Relaxed structures from a DFT study of the reaction O-H* + Sn(OMe)4 → O-Sn(OMe)3* + MeOH (first ligand exchange) on hydroxylated wurtzite ZnO(0001), with 5.6 bridging OH per nm²

They can include metastable forms and reference structures, such as a clean host or a free molecule. Learned potentials proposed many of the starting structures, and made any amorphous part.

A molecule (C4H12O4Sn), relaxed in r2SCAN+rVV10:
21
C4H12O4Sn
Sn -0.002 0.003 0.003
C 2.704 0.125 -1.116
O 1.892 -0.465 -0.104
H 2.438 -0.241 -2.113
H 3.737 -0.161 -0.909
H 2.638 1.217 -1.114
C -1.36 2.531 -0.579
O -0.1 1.931 -0.293
H -2.021 2.519 0.294
H -1.872 2.04 -1.412
H -1.17 3.571 -0.851
C -1.563 -2.171 -1.189
O -1.182 -0.805 -1.328
H -1.984 -2.384 -0.202
H -2.325 -2.373 -1.943
H -0.718 -2.846 -1.362
C 0.22 -0.486 2.882
O -0.615 -0.652 1.739
H 0.298 0.566 3.176
H 1.226 -0.881 2.718
H -0.242 -1.038 3.702

A slab (C4H24O58SnZn48), relaxed in r2SCAN+rVV10 with the first 54 atoms held:
135
Lattice="11.174 0 0 -5.587 9.677 0 0 0 30" pbc="T T F"
H 0.863 1.576 6
H 6.45 1.576 6
H 0.863 4.802 6
H 6.45 4.801 6
H 0.863 8.027 6
H 6.45 8.027 6
O 0.86 1.577 6.964
O 6.447 1.577 6.964
O 3.672 3.197 6.997
O 9.259 3.197 6.997
O 0.86 4.803 6.964
O 6.447 4.803 6.964
O -1.915 6.423 6.997
O 3.672 6.423 6.997
O 0.86 8.028 6.964
O 6.447 8.029 6.964
O -1.915 9.648 6.997
O 3.672 9.649 6.997
Zn 4.475 1.585 7.592
Zn 10.062 1.585 7.592
Zn 1.898 3.19 7.625
Zn 7.486 3.19 7.625
Zn -1.112 4.81 7.592
Zn 4.475 4.81 7.592
Zn -3.689 6.416 7.625
Zn 1.899 6.416 7.625
Zn -1.112 8.036 7.592
Zn 4.475 8.036 7.592
Zn -3.689 9.642 7.625
Zn 1.898 9.642 7.625
O 4.606 1.587 9.586
O 10.193 1.587 9.586
O 1.751 3.179 9.559
O 7.339 3.179 9.559
O -0.981 4.812 9.586
O 4.606 4.812 9.586
O 1.752 6.405 9.559
O 7.339 6.405 9.559
O -0.981 8.038 9.586
O 4.606 8.038 9.586
O -3.836 9.63 9.559
O 1.751 9.63 9.559
Zn 3.638 3.2 10.166
Zn 9.225 3.2 10.166
Zn -1.949 6.425 10.166
Zn 3.638 6.425 10.166
Zn -1.949 9.651 10.166
Zn 3.638 9.651 10.166
Zn 0.864 1.565 10.272
Zn 6.451 1.565 10.272
Zn 0.864 4.791 10.272
Zn 6.451 4.79 10.272
Zn 0.864 8.016 10.272
Zn 6.451 8.016 10.272
O 9.194 0.004 12.136
O 3.581 3.19 12.127
O 9.174 3.221 12.141
O -1.983 6.414 12.145
O 3.594 6.442 12.121
O -1.956 9.594 12.134
O 0.89 1.543 12.245
O 6.463 1.576 12.21
O 0.882 4.788 12.243
O 6.437 4.802 12.209
O 6.456 8.009 12.215
O 0.887 8.058 12.233
Zn 4.555 1.568 12.675
Zn 10.143 1.618 12.712
Zn 4.536 4.816 12.696
Zn 4.552 8.053 12.701
Zn -1.029 4.815 12.764
Zn -1.004 7.993 12.793
Zn 1.786 3.167 12.927
Zn 7.338 3.196 12.915
Zn 1.785 6.435 12.9
Zn 7.364 6.395 12.917
Zn -3.764 9.585 12.894
Zn 1.798 9.673 12.943
O 4.491 1.569 14.586
O 4.438 4.839 14.619
O 4.52 8.108 14.633
O 10.17 1.713 14.665
O -0.991 4.803 14.717
O -0.957 7.911 14.746
O 7.451 0.092 14.937
O 7.283 3.22 14.879
O 7.319 6.372 14.88
O 1.788 6.46 14.879
O -3.712 9.506 14.894
O 1.768 3.1 14.976
Zn 9.349 0.07 15.344
Zn 3.713 3.182 15.316
Zn 9.163 3.242 15.315
Zn 3.682 6.486 15.339
Zn 0.804 1.413 15.368
Zn 0.827 4.817 15.398
Zn -1.978 6.385 15.428
Zn -1.812 9.59 15.358
Zn 6.279 7.972 15.545
Zn 6.22 1.639 15.602
Zn 6.204 4.821 15.561
Zn 0.843 8.186 15.553
O 5.254 0.116 16.675
O 10.975 0.121 16.676
O 5.261 3.256 16.683
O 5.261 6.49 16.685
O -1.869 3.516 17.333
O -1.796 6.038 17.339
H -1.907 4.568 17.39
O 0.765 4.812 17.433
O 1.409 7.521 17.45
H 10.914 0.216 17.631
H 5.167 3.197 17.638
H -0.951 3.363 17.6
H 2.294 3.438 17.626
H 5.185 6.494 17.643
H -0.436 9.458 17.59
H 2.821 5.138 17.667
H 3.156 8.52 17.856
C 2.029 4.442 17.98
H 1.676 9.44 18.248
Sn -0.177 6.53 18.302
C 2.136 8.448 18.257
H -2.833 8.039 18.597
O -0.796 8.361 18.948
H 1.982 4.432 19.07
H -2.369 9.648 19.202
H 2.199 8.099 19.293
C -2.155 8.575 19.274
O 0.293 5.771 20.062
H -2.376 8.257 20.301
H -0.089 7.463 21.241
C -0.175 6.372 21.257
H -1.224 6.114 21.453
H 0.428 5.987 22.084

A slab (C4H24O58SnZn48), relaxed in r2SCAN+rVV10 with the first 54 atoms held:
135
Lattice="11.174 0 0 -5.587 9.677 0 0 0 30" pbc="T T F"
H 0.863 1.576 6
H 6.45 1.576 6
H 0.863 4.802 6
H 6.45 4.801 6
H 0.863 8.027 6
H 6.45 8.027 6
O 0.86 1.577 6.964
O 6.447 1.577 6.964
O 3.672 3.197 6.997
O 9.259 3.197 6.997
O 0.86 4.803 6.964
O 6.447 4.803 6.964
O -1.915 6.423 6.997
O 3.672 6.423 6.997
O 0.86 8.028 6.964
O 6.447 8.029 6.964
O -1.915 9.648 6.997
O 3.672 9.649 6.997
Zn 4.475 1.585 7.592
Zn 10.062 1.585 7.592
Zn 1.898 3.19 7.625
Zn 7.486 3.19 7.625
Zn -1.112 4.81 7.592
Zn 4.475 4.81 7.592
Zn -3.689 6.416 7.625
Zn 1.899 6.416 7.625
Zn -1.112 8.036 7.592
Zn 4.475 8.036 7.592
Zn -3.689 9.642 7.625
Zn 1.898 9.642 7.625
O 4.606 1.587 9.586
O 10.193 1.587 9.586
O 1.751 3.179 9.559
O 7.339 3.179 9.559
O -0.981 4.812 9.586
O 4.606 4.812 9.586
O 1.752 6.405 9.559
O 7.339 6.405 9.559
O -0.981 8.038 9.586
O 4.606 8.038 9.586
O -3.836 9.63 9.559
O 1.751 9.63 9.559
Zn 3.638 3.2 10.166
Zn 9.225 3.2 10.166
Zn -1.949 6.425 10.166
Zn 3.638 6.425 10.166
Zn -1.949 9.651 10.166
Zn 3.638 9.651 10.166
Zn 0.864 1.565 10.272
Zn 6.451 1.565 10.272
Zn 0.864 4.791 10.272
Zn 6.451 4.79 10.272
Zn 0.864 8.016 10.272
Zn 6.451 8.016 10.272
O 3.62 3.16 12.132
O 9.201 3.221 12.128
O -1.993 6.443 12.132
O 3.585 6.404 12.135
O -1.995 9.62 12.132
O 3.585 9.658 12.135
O 0.868 1.569 12.213
O 6.479 1.599 12.239
O 0.899 4.777 12.237
O 6.455 4.808 12.211
O 6.425 8.027 12.206
O 0.896 8.027 12.255
Zn 4.563 1.541 12.72
Zn 10.14 1.592 12.707
Zn -1.021 4.839 12.701
Zn 4.554 4.794 12.711
Zn 4.531 8.031 12.715
Zn -1.021 8.033 12.76
Zn 1.813 3.145 12.912
Zn 7.394 3.231 12.914
Zn 1.789 6.394 12.945
Zn 7.35 6.43 12.905
Zn -3.823 9.622 12.908
Zn 1.788 9.663 12.945
O 10.1 1.637 14.638
O 4.512 4.751 14.639
O -0.994 4.912 14.636
O 4.424 8.033 14.642
O 4.583 1.444 14.66
O -0.984 8.03 14.706
O 1.871 3.066 14.911
O 7.454 3.317 14.907
O 7.304 6.456 14.857
O -3.877 9.603 14.861
O 7.37 0.063 14.979
O 1.781 6.325 14.984
Zn 3.777 3.092 15.344
Zn -1.821 3.289 15.336
Zn -1.982 6.456 15.336
Zn 9.301 0.013 15.364
Zn 6.373 1.728 15.427
Zn 0.79 4.657 15.411
Zn 3.712 6.375 15.37
Zn -1.986 9.586 15.366
Zn 0.81 8.031 15.452
Zn 0.687 1.53 15.553
Zn 6.274 4.862 15.576
Zn 6.217 8.026 15.565
O 10.894 0.002 16.695
O 5.385 3.088 16.658
O -0.216 3.334 16.675
O 5.297 6.402 16.686
O -1.724 6.474 17.253
O -1.884 9.453 17.309
O 0.682 8.099 17.391
H 5.285 2.885 17.594
H -0.248 3.417 17.634
H 5.256 6.407 17.648
H 2.73 8.381 17.565
H -1.385 5.675 17.674
H -2.763 9.476 17.717
H 5.231 9.672 17.654
H 2.139 6.78 18.095
C 1.903 7.853 18.069
H 6.326 0.846 18.444
Sn -1.085 7.974 18.611
H 7.309 6.316 18.821
H 1.844 8.216 19.099
H 4.884 1.543 19.221
O -2.967 8.128 19.339
C 5.752 0.882 19.39
O -0.407 6.325 19.539
C -3.689 6.976 19.686
O -0.215 9.295 19.84
H 6.389 1.356 20.146
H 6.512 7.277 20.094
H -3.183 6.373 20.453
C -0.064 6.377 20.908
H 0.904 6.867 21.069
H 0 5.354 21.294
H -0.805 6.921 21.507

A slab (C4H24O58SnZn48), relaxed in r2SCAN+rVV10 with the first 54 atoms held:
135
Lattice="11.174 0 0 -5.587 9.677 0 0 0 30" pbc="T T F"
H 0.863 1.576 6
H 6.45 1.576 6
H 0.863 4.802 6
H 6.45 4.801 6
H 0.863 8.027 6
H 6.45 8.027 6
O 0.86 1.577 6.964
O 6.447 1.577 6.964
O 3.672 3.197 6.997
O 9.259 3.197 6.997
O 0.86 4.803 6.964
O 6.447 4.803 6.964
O -1.915 6.423 6.997
O 3.672 6.423 6.997
O 0.86 8.028 6.964
O 6.447 8.029 6.964
O -1.915 9.648 6.997
O 3.672 9.649 6.997
Zn 4.475 1.585 7.592
Zn 10.062 1.585 7.592
Zn 1.898 3.19 7.625
Zn 7.486 3.19 7.625
Zn -1.112 4.81 7.592
Zn 4.475 4.81 7.592
Zn -3.689 6.416 7.625
Zn 1.899 6.416 7.625
Zn -1.112 8.036 7.592
Zn 4.475 8.036 7.592
Zn -3.689 9.642 7.625
Zn 1.898 9.642 7.625
O 4.606 1.587 9.586
O 10.193 1.587 9.586
O 1.751 3.179 9.559
O 7.339 3.179 9.559
O -0.981 4.812 9.586
O 4.606 4.812 9.586
O 1.752 6.405 9.559
O 7.339 6.405 9.559
O -0.981 8.038 9.586
O 4.606 8.038 9.586
O -3.836 9.63 9.559
O 1.751 9.63 9.559
Zn 3.638 3.2 10.166
Zn 9.225 3.2 10.166
Zn -1.949 6.425 10.166
Zn 3.638 6.425 10.166
Zn -1.949 9.651 10.166
Zn 3.638 9.651 10.166
Zn 0.864 1.565 10.272
Zn 6.451 1.565 10.272
Zn 0.864 4.791 10.272
Zn 6.451 4.79 10.272
Zn 0.864 8.016 10.272
Zn 6.451 8.016 10.272
O 3.622 3.16 12.131
O 9.202 3.222 12.13
O -1.992 6.442 12.131
O 3.586 6.404 12.134
O -1.996 9.619 12.133
O 3.585 9.658 12.135
O 0.869 1.568 12.214
O 6.48 1.599 12.239
O 0.898 4.777 12.238
O 6.455 4.808 12.211
O 6.426 8.03 12.206
O 0.895 8.027 12.256
Zn 4.563 1.539 12.719
Zn 10.142 1.592 12.705
Zn -1.021 4.841 12.705
Zn 4.554 4.794 12.71
Zn 4.532 8.031 12.715
Zn -1.023 8.033 12.762
Zn 1.815 3.145 12.91
Zn 7.394 3.232 12.912
Zn 1.79 6.393 12.942
Zn 7.351 6.431 12.901
Zn -3.823 9.623 12.913
Zn 1.789 9.663 12.944
O 10.102 1.635 14.637
O 4.515 4.75 14.639
O -0.997 4.918 14.645
O 4.425 8.03 14.641
O 4.584 1.44 14.659
O -0.985 8.028 14.709
O 1.877 3.066 14.907
O 7.454 3.317 14.907
O 7.304 6.458 14.85
O -3.875 9.606 14.869
O 7.371 0.062 14.979
O 1.783 6.322 14.979
Zn 3.78 3.091 15.341
Zn -1.819 3.286 15.328
Zn -1.985 6.46 15.346
Zn 9.303 0.009 15.36
Zn 6.373 1.727 15.424
Zn 0.792 4.654 15.408
Zn 3.714 6.373 15.369
Zn 0.813 8.027 15.441
Zn -1.985 9.585 15.372
Zn 0.687 1.533 15.559
Zn 6.278 4.865 15.57
Zn 6.218 8.024 15.568
O 5.384 3.081 16.658
O -0.202 3.318 16.668
O 5.305 6.4 16.684
O 5.303 9.672 16.695
O -1.799 6.51 17.273
O -1.856 9.439 17.314
O 0.695 8.067 17.383
H 5.281 2.881 17.594
H -0.235 3.43 17.623
H 5.282 6.411 17.645
H 2.726 8.433 17.56
H -1.52 5.705 17.727
H -2.729 9.454 17.737
H 5.219 9.653 17.653
H 2.218 6.773 17.983
C 1.933 7.833 18.035
H 6.354 0.827 18.462
Sn -1.054 7.953 18.614
H 1.871 8.118 19.087
H 4.919 1.501 19.264
C 5.795 0.847 19.417
O -2.914 8.096 19.404
O -0.319 6.283 19.469
O -0.152 9.251 19.859
H 6.437 1.321 20.168
H 2.85 0.102 20.644
C -3.11 8.747 20.64
C -0.296 6.176 20.878
H -4.185 8.772 20.854
H 0.304 5.303 21.157
H -1.303 6.036 21.295
H 0.148 7.059 21.352
H -2.617 8.226 21.471

A slab (C4H24O58SnZn48), relaxed in r2SCAN+rVV10 with the first 54 atoms held:
135
Lattice="11.174 0 0 -5.587 9.677 0 0 0 30" pbc="T T F"
H 0.863 1.576 6
H 6.45 1.576 6
H 0.863 4.802 6
H 6.45 4.802 6
H 0.863 8.027 6
H 6.45 8.027 6
O 0.86 1.577 6.964
O 6.447 1.577 6.964
O 3.672 3.197 6.997
O 9.259 3.197 6.997
O 0.86 4.803 6.964
O 6.447 4.803 6.964
O -1.915 6.423 6.997
O 3.672 6.423 6.997
O 0.86 8.028 6.964
O 6.447 8.029 6.964
O -1.915 9.648 6.997
O 3.672 9.648 6.997
Zn 4.475 1.585 7.592
Zn 10.062 1.585 7.592
Zn 1.898 3.19 7.626
Zn 7.486 3.19 7.626
Zn -1.112 4.81 7.592
Zn 4.475 4.81 7.592
Zn -3.688 6.416 7.626
Zn 1.898 6.416 7.626
Zn -1.112 8.036 7.592
Zn 4.475 8.036 7.592
Zn -3.688 9.642 7.626
Zn 1.898 9.642 7.626
O 4.606 1.587 9.586
O 10.193 1.587 9.586
O 1.752 3.179 9.559
O 7.339 3.179 9.559
O -0.981 4.812 9.586
O 4.606 4.812 9.586
O 1.752 6.405 9.559
O 7.339 6.405 9.559
O -0.981 8.038 9.586
O 4.606 8.038 9.586
O -3.836 9.63 9.559
O 1.752 9.63 9.559
Zn 3.638 3.2 10.166
Zn 9.225 3.2 10.166
Zn -1.949 6.425 10.166
Zn 3.638 6.425 10.166
Zn -1.949 9.651 10.166
Zn 3.638 9.651 10.166
Zn 0.864 1.565 10.272
Zn 6.451 1.565 10.272
Zn 0.864 4.791 10.272
Zn 6.451 4.79 10.272
Zn 0.864 8.016 10.272
Zn 6.451 8.016 10.272
O 9.19 0.001 12.122
O 3.579 3.19 12.131
O 9.163 3.235 12.122
O -1.972 6.413 12.148
O 3.605 6.448 12.122
O -1.972 9.602 12.142
O 0.902 1.537 12.232
O 6.46 1.58 12.216
O 0.876 4.78 12.245
O 6.437 4.786 12.214
O 6.46 8.006 12.23
O 0.89 8.064 12.227
Zn 4.554 1.57 12.686
Zn 10.143 1.626 12.669
Zn 4.534 4.814 12.698
Zn 4.548 8.067 12.711
Zn -1.033 4.799 12.78
Zn -1.001 8.007 12.773
Zn 7.394 0.001 12.944
Zn 1.78 3.156 12.936
Zn 7.358 3.185 12.94
Zn 1.785 6.432 12.873
Zn 7.371 6.377 12.89
Zn -3.776 9.595 12.927
O 4.484 1.561 14.606
O -1.009 1.762 14.574
O 4.435 4.849 14.625
O 4.519 8.158 14.65
O -1.005 4.811 14.735
O -0.95 7.937 14.729
O 1.794 6.468 14.844
O 7.46 0.094 14.932
O 7.304 3.205 14.907
O 7.344 6.327 14.878
O 1.767 3.101 14.98
O -3.752 9.503 14.953
Zn 3.7 3.185 15.326
Zn 3.678 6.512 15.336
Zn 9.368 0.15 15.371
Zn 0.741 1.445 15.434
Zn 9.193 3.228 15.435
Zn 0.858 4.828 15.38
Zn -1.941 6.382 15.357
Zn 6.295 7.92 15.435
Zn -1.824 9.589 15.371
Zn 6.2 4.78 15.535
Zn 0.865 8.18 15.534
Zn 6.228 1.616 15.593
O 5.279 0.059 16.691
O 5.253 3.246 16.691
O 5.255 6.525 16.665
O 10.799 0.437 16.804
O -1.463 3.125 17.313
O 0.428 4.924 17.323
H 10.456 1.151 17.369
H -0.325 4.242 17.415
O -1.801 6.607 17.401
O 1.585 7.475 17.405
H 5.112 3.231 17.641
H 5.103 6.654 17.605
H -3.817 6.882 17.648
H -0.389 9.533 17.64
H -2.866 8.396 17.666
H 3.324 8.547 17.682
H 8.996 3.354 17.914
C -2.884 7.344 17.977
C 2.335 8.447 18.144
H 1.84 9.422 18.142
Sn 0.008 6.604 18.376
H -2.839 7.325 19.067
O -0.462 8.399 19.148
H 2.475 8.131 19.182
H -0.163 3.742 19.786
H 1.539 4.193 19.94
O 0.19 5.779 20.156
C 0.531 4.41 20.308
C -0.349 8.742 20.516
H -1.036 9.569 20.721
H 0.668 9.073 20.764
H -0.599 7.907 21.174
H 0.494 4.183 21.377

A slab (C3H20O57SnZn48), relaxed in r2SCAN+rVV10 with the first 54 atoms held:
129
Lattice="11.174 0 0 -5.587 9.677 0 0 0 30" pbc="T T F"
H 0.863 1.576 6
H 6.45 1.576 6
H 0.863 4.802 6
H 6.45 4.801 6
H 0.863 8.027 6
H 6.45 8.027 6
O 0.86 1.577 6.964
O 6.447 1.577 6.964
O 3.672 3.197 6.997
O 9.259 3.197 6.997
O 0.86 4.803 6.964
O 6.447 4.803 6.964
O -1.915 6.423 6.997
O 3.672 6.423 6.997
O 0.86 8.028 6.964
O 6.447 8.029 6.964
O -1.915 9.648 6.997
O 3.672 9.649 6.997
Zn 4.475 1.585 7.592
Zn 10.062 1.585 7.592
Zn 1.898 3.19 7.625
Zn 7.486 3.19 7.625
Zn -1.112 4.81 7.592
Zn 4.475 4.81 7.592
Zn -3.689 6.416 7.625
Zn 1.899 6.416 7.625
Zn -1.112 8.036 7.592
Zn 4.475 8.036 7.592
Zn -3.689 9.642 7.625
Zn 1.898 9.642 7.625
O 4.606 1.587 9.586
O 10.193 1.587 9.586
O 1.751 3.179 9.559
O 7.339 3.179 9.559
O -0.981 4.812 9.586
O 4.606 4.812 9.586
O 1.752 6.405 9.559
O 7.339 6.405 9.559
O -0.981 8.038 9.586
O 4.606 8.038 9.586
O -3.836 9.63 9.559
O 1.751 9.63 9.559
Zn 3.638 3.2 10.166
Zn 9.225 3.2 10.166
Zn -1.949 6.425 10.166
Zn 3.638 6.425 10.166
Zn -1.949 9.651 10.166
Zn 3.638 9.651 10.166
Zn 0.864 1.565 10.272
Zn 6.451 1.565 10.272
Zn 0.864 4.791 10.272
Zn 6.451 4.79 10.272
Zn 0.864 8.016 10.272
Zn 6.451 8.016 10.272
O 3.597 3.194 12.109
O 9.178 3.222 12.143
O -1.999 6.444 12.144
O 3.587 6.419 12.126
O -1.989 9.617 12.133
O 3.581 9.66 12.13
O 0.876 1.548 12.216
O 6.494 1.592 12.218
O 0.869 4.776 12.242
O 6.474 4.787 12.221
O 6.447 8.027 12.217
O 0.89 8.029 12.254
Zn 4.573 1.571 12.637
Zn 10.139 1.597 12.69
Zn -1.047 4.834 12.725
Zn 4.564 4.805 12.679
Zn 4.543 8.043 12.696
Zn -1.02 8.031 12.774
Zn 1.801 3.142 12.894
Zn 1.787 6.393 12.919
Zn 7.343 6.416 12.925
Zn -3.803 9.619 12.941
Zn 7.372 3.193 12.989
Zn 1.783 9.668 12.952
O 4.561 1.587 14.539
O 10.122 1.633 14.617
O 4.523 4.803 14.6
O 4.466 8.054 14.621
O -1.042 4.913 14.686
O -0.972 8.023 14.733
O 1.842 3.079 14.891
O 1.788 6.311 14.946
O 7.296 6.432 14.899
O -3.792 9.608 14.921
O 7.373 0.033 14.975
O 7.403 3.216 14.988
Zn 3.694 0.028 15.326
Zn 9.291 0.021 15.334
Zn -1.863 3.246 15.348
Zn 3.744 3.168 15.297
Zn 3.726 6.408 15.321
Zn -1.989 6.477 15.341
Zn 0.767 4.647 15.373
Zn 0.867 8.031 15.444
Zn 0.69 1.525 15.569
Zn 6.205 1.59 15.639
Zn 6.257 4.814 15.574
Zn 6.233 8.047 15.588
O 5.274 3.218 16.68
O -0.23 3.263 16.663
O 5.281 6.433 16.705
O 5.272 9.67 16.671
O 4.94 0.298 16.857
O -1.881 6.735 17.367
O 0.783 7.664 17.425
H 5.117 3.037 17.61
H -0.322 3.36 17.615
H 5.221 9.653 17.63
H 2.29 1.252 17.738
H 0.706 5.601 17.744
H 2.331 6.333 17.712
H 5.144 6.438 17.657
H -2.796 6.791 17.677
C 1.292 6.489 18.026
Sn -1.011 8.494 18.07
O -2.968 8.971 18.388
C 2.3 0.635 18.654
H 1.303 0.693 19.107
H 1.264 6.582 19.115
H 3.002 1.115 19.352
O -0.382 8.378 19.936
H -2.261 8.395 20.871
C -1.222 8.701 21.029
H 4.374 0.101 21.236
H -0.84 8.184 21.914

A slab (C3H20O57SnZn48), relaxed in r2SCAN+rVV10 with the first 54 atoms held:
129
Lattice="11.174 0 0 -5.587 9.677 0 0 0 30" pbc="T T F"
H 0.863 1.576 6
H 6.45 1.576 6
H 0.863 4.802 6
H 6.45 4.801 6
H 0.863 8.027 6
H 6.45 8.027 6
O 0.86 1.577 6.964
O 6.447 1.577 6.964
O 3.672 3.197 6.997
O 9.259 3.197 6.997
O 0.86 4.803 6.964
O 6.447 4.803 6.964
O -1.915 6.423 6.997
O 3.672 6.423 6.997
O 0.86 8.028 6.964
O 6.447 8.029 6.964
O -1.915 9.648 6.997
O 3.672 9.649 6.997
Zn 4.475 1.585 7.592
Zn 10.062 1.585 7.592
Zn 1.898 3.19 7.625
Zn 7.486 3.19 7.625
Zn -1.112 4.81 7.592
Zn 4.475 4.81 7.592
Zn -3.689 6.416 7.625
Zn 1.899 6.416 7.625
Zn -1.112 8.036 7.592
Zn 4.475 8.036 7.592
Zn -3.689 9.642 7.625
Zn 1.898 9.642 7.625
O 4.606 1.587 9.586
O 10.193 1.587 9.586
O 1.751 3.179 9.559
O 7.339 3.179 9.559
O -0.981 4.812 9.586
O 4.606 4.812 9.586
O 1.752 6.405 9.559
O 7.339 6.405 9.559
O -0.981 8.038 9.586
O 4.606 8.038 9.586
O -3.836 9.63 9.559
O 1.751 9.63 9.559
Zn 3.638 3.2 10.166
Zn 9.225 3.2 10.166
Zn -1.949 6.425 10.166
Zn 3.638 6.425 10.166
Zn -1.949 9.651 10.166
Zn 3.638 9.651 10.166
Zn 0.864 1.565 10.272
Zn 6.451 1.565 10.272
Zn 0.864 4.791 10.272
Zn 6.451 4.79 10.272
Zn 0.864 8.016 10.272
Zn 6.451 8.016 10.272
O 3.587 3.193 12.127
O 9.175 3.22 12.145
O -1.988 6.391 12.133
O 3.582 6.435 12.131
O -1.989 9.645 12.11
O 3.592 9.674 12.142
O 0.87 1.55 12.242
O 6.473 1.561 12.221
O 6.445 4.801 12.216
O 0.907 8.043 12.217
O 6.463 8 12.216
O 0.89 4.803 12.254
Zn -1.014 8.023 12.637
Zn 4.565 1.58 12.68
Zn 10.126 1.609 12.725
Zn 4.542 4.818 12.699
Zn 4.552 8.049 12.69
Zn -1.019 4.807 12.776
Zn 1.786 3.166 12.92
Zn 7.343 3.191 12.924
Zn 7.371 6.393 12.939
Zn -3.787 9.593 12.895
Zn 1.783 6.442 12.952
Zn 1.786 9.644 12.988
O -1.025 8.036 14.539
O 4.524 1.579 14.602
O 4.466 4.831 14.624
O 4.536 8.087 14.617
O 10.134 1.688 14.682
O -0.971 4.799 14.736
O 1.789 3.084 14.947
O 7.296 3.205 14.898
O 7.382 6.38 14.919
O -3.743 9.528 14.892
O 1.787 6.485 14.976
O 1.818 9.667 14.986
Zn 9.313 0.024 15.348
Zn 3.728 3.184 15.322
Zn 9.185 3.251 15.337
Zn -1.896 6.48 15.331
Zn 3.706 6.476 15.337
Zn -1.84 9.618 15.297
Zn 0.768 1.421 15.376
Zn 0.868 4.804 15.445
Zn 6.258 1.586 15.573
Zn 6.234 4.82 15.594
Zn 0.62 8.04 15.636
Zn 6.28 7.975 15.565
O 10.947 0.045 16.663
O 5.283 3.211 16.706
O 5.277 6.451 16.671
O -0.31 9.668 16.677
O -0.654 6.75 16.863
O -1.876 3.492 17.362
O 0.785 4.449 17.426
H 10.854 0.151 17.615
H 5.233 6.439 17.631
H -0.466 9.481 17.607
H 0.735 2.383 17.741
H 2.349 3.14 17.728
H 5.146 3.222 17.658
H 8.383 3.548 17.672
H -3.277 7.716 17.821
C 1.304 3.28 18.031
Sn -1.021 5.26 18.064
O -2.987 5.718 18.352
C -3.298 7.044 18.695
H 1.263 3.371 19.119
H 6.867 7.084 19.127
H -2.611 7.467 19.443
O -0.412 5.163 19.935
H -2.356 5.182 20.728
C -1.306 5.259 21.028
H -1.168 6.213 21.549
H -1.092 4.451 21.736

A slab (C3H20O57SnZn48), relaxed in r2SCAN+rVV10 with the first 54 atoms held:
129
Lattice="11.174 0 0 -5.587 9.677 0 0 0 30" pbc="T T F"
H 0.863 1.576 6
H 6.45 1.576 6
H 0.863 4.802 6
H 6.45 4.801 6
H 0.863 8.027 6
H 6.45 8.027 6
O 0.86 1.577 6.964
O 6.447 1.577 6.964
O 3.672 3.197 6.997
O 9.259 3.197 6.997
O 0.86 4.803 6.964
O 6.447 4.803 6.964
O -1.915 6.423 6.997
O 3.672 6.423 6.997
O 0.86 8.028 6.964
O 6.447 8.029 6.964
O -1.915 9.648 6.997
O 3.672 9.649 6.997
Zn 4.475 1.585 7.592
Zn 10.062 1.585 7.592
Zn 1.898 3.19 7.625
Zn 7.486 3.19 7.625
Zn -1.112 4.81 7.592
Zn 4.475 4.81 7.592
Zn -3.689 6.416 7.625
Zn 1.899 6.416 7.625
Zn -1.112 8.036 7.592
Zn 4.475 8.036 7.592
Zn -3.689 9.642 7.625
Zn 1.898 9.642 7.625
O 4.606 1.587 9.586
O 10.193 1.587 9.586
O 1.751 3.179 9.559
O 7.339 3.179 9.559
O -0.981 4.812 9.586
O 4.606 4.812 9.586
O 1.752 6.405 9.559
O 7.339 6.405 9.559
O -0.981 8.038 9.586
O 4.606 8.038 9.586
O -3.836 9.63 9.559
O 1.751 9.63 9.559
Zn 3.638 3.2 10.166
Zn 9.225 3.2 10.166
Zn -1.949 6.425 10.166
Zn 3.638 6.425 10.166
Zn -1.949 9.651 10.166
Zn 3.638 9.651 10.166
Zn 0.864 1.565 10.272
Zn 6.451 1.565 10.272
Zn 0.864 4.791 10.272
Zn 6.451 4.79 10.272
Zn 0.864 8.016 10.272
Zn 6.451 8.016 10.272
O 3.587 3.194 12.127
O 9.175 3.221 12.145
O -1.989 6.392 12.133
O 3.581 6.435 12.131
O -1.99 9.646 12.11
O 3.591 9.674 12.141
O 0.87 1.55 12.242
O 6.473 1.562 12.221
O 6.445 4.801 12.216
O 0.907 8.043 12.217
O 6.463 8 12.216
O 0.889 4.803 12.254
Zn -1.015 8.023 12.638
Zn 4.565 1.58 12.68
Zn 10.126 1.609 12.723
Zn 4.542 4.818 12.699
Zn 4.551 8.049 12.69
Zn -1.02 4.807 12.777
Zn 1.786 3.166 12.92
Zn 7.342 3.191 12.925
Zn 7.37 6.393 12.939
Zn -3.787 9.593 12.896
Zn 1.783 6.443 12.951
Zn 1.786 9.645 12.988
O -1.025 8.037 14.54
O 4.524 1.579 14.602
O 4.467 4.832 14.624
O 4.536 8.088 14.617
O 10.135 1.688 14.681
O -0.973 4.799 14.737
O 1.789 3.084 14.947
O 7.296 3.205 14.9
O 7.381 6.38 14.918
O -3.743 9.528 14.892
O 1.787 6.486 14.975
O 1.819 9.668 14.986
Zn 9.313 0.024 15.347
Zn 3.728 3.185 15.322
Zn 9.185 3.249 15.336
Zn -1.898 6.482 15.331
Zn 3.705 6.477 15.336
Zn -1.84 9.619 15.297
Zn 0.769 1.421 15.376
Zn 0.868 4.805 15.443
Zn 6.258 1.586 15.574
Zn 6.235 4.821 15.596
Zn 0.62 8.04 15.637
Zn 6.279 7.974 15.565
O 10.946 0.047 16.663
O 5.284 3.212 16.707
O 5.273 6.453 16.671
O -0.309 9.669 16.678
O -0.655 6.751 16.863
O -1.877 3.479 17.366
O 0.782 4.451 17.423
H 10.852 0.154 17.614
H 5.228 6.444 17.631
H -0.464 9.487 17.609
H 0.74 2.385 17.738
H 2.349 3.15 17.745
H 5.147 3.226 17.658
H 8.379 3.538 17.667
H -3.293 7.718 17.798
C 1.299 3.285 18.034
Sn -1.031 5.257 18.054
O -3.003 5.715 18.313
C -3.311 7.038 18.668
H 1.245 3.376 19.122
H 6.857 7.079 19.104
H -2.617 7.456 19.414
O -0.452 5.197 19.938
H -2.369 5.333 20.784
C -1.373 4.923 20.978
H -1.479 3.843 21.139
H -0.989 5.369 21.9
